Relaxed surfaces of CuI (P4/nmm)

Miller indices refer to the conventional cell with roughly a = 4.0 Å, c = 6.3 Å. A slab's termination, or an adsorbate's site, needn't be the most stable one. Unless it was free, the lattice is the bulk crystal's, which may come from another functional.

A (001) slab (6 Cu and 6 I atoms), relaxed in r2SCAN+rVV10:
12
Lattice="4.0735 0 0 0 4.0735 0 0 0 29.5772" pbc="T T F"
I 2.037 0 6.781
Cu 0 0 8.475
Cu 2.037 2.037 8.475
I 0 2.037 10.155
I 2.037 0 13.105
Cu 0 0 14.789
Cu 2.037 2.037 14.789
I 0 2.037 16.472
I 2.037 0 19.422
Cu 0 0 21.103
Cu 2.037 2.037 21.103
I 0 2.037 22.796

A (103) slab (14 Cu and 14 I atoms), relaxed in r2SCAN+rVV10:
28
Lattice="4.0735 0 0 0 13.6055 0 0 0 27.1247" pbc="T T F"
I 0 0.008 6.631
Cu 0 1.967 8.291
Cu 2.037 0.574 8.356
I 0 10.136 8.772
I 2.037 3.334 8.855
Cu 0 12.878 9.144
Cu 2.037 10.51 10.417
I 0 6.468 10.598
I 2.037 13.186 10.795
Cu 0 9.072 11.171
Cu 2.037 6.901 12.241
I 0 2.806 12.491
I 2.037 9.535 12.808
Cu 0 5.44 13.001
Cu 2.037 3.247 14.124
I 0 12.757 14.317
I 2.037 5.881 14.634
Cu 0 1.786 14.884
Cu 2.037 13.221 15.954
I 0 9.106 16.33
I 2.037 2.219 16.527
Cu 0 11.782 16.708
Cu 2.037 9.414 17.981
I 0 5.353 18.27
I 2.037 12.156 18.353
Cu 2.037 6.72 18.834
Cu 0 8.113 18.769
I 2.037 8.678 20.494

A (102) slab (14 Cu and 14 I atoms), relaxed in r2SCAN+rVV10:
28
Lattice="4.0735 0 0 0 10.1066 0 0 0 30.2271" pbc="T T F"
I 0 7.275 6.568
Cu 0 9.499 7.852
I 2.037 0.838 8.157
Cu 2.037 8.137 8.159
Cu 0 7.004 9.179
I 0 4.251 9.289
I 2.037 7.613 10.745
Cu 2.037 4.907 10.837
I 0 0.971 11.815
Cu 0 3.64 11.834
Cu 2.037 1.696 13.34
I 2.037 4.387 13.367
I 0 7.833 14.336
Cu 0 0.411 14.359
I 2.037 1.143 15.891
Cu 2.037 8.564 15.868
I 0 4.589 16.86
Cu 0 7.279 16.887
Cu 2.037 5.336 18.393
I 2.037 8.005 18.412
Cu 0 4.069 19.39
I 0 1.363 19.482
I 2.037 4.725 20.938
Cu 2.037 1.972 21.048
Cu 0 0.838 22.068
I 0 8.137 22.07
Cu 2.037 9.584 22.375
I 2.037 1.7 23.659

A (001) slab (8 Cu and 8 I atoms), relaxed in r2SCAN+rVV10 with the first 6 atoms held:
16
Lattice="4.0735 0 0 0 4.0735 0 0 0 35.5579" pbc="T T F"
Cu 0 0 14.789
Cu 2.037 2.037 14.789
I 0 2.037 16.457
I 2.037 0 19.101
Cu 0 0 20.769
Cu 2.037 2.037 20.769
I 2.037 0 6.776
Cu 0 0 8.47
Cu 2.037 2.037 8.47
I 0 2.037 10.151
I 2.037 0 13.098
I 0 2.037 22.46
I 2.037 0 25.407
Cu 0 0 27.088
Cu 2.037 2.037 27.088
I 0 2.037 28.782
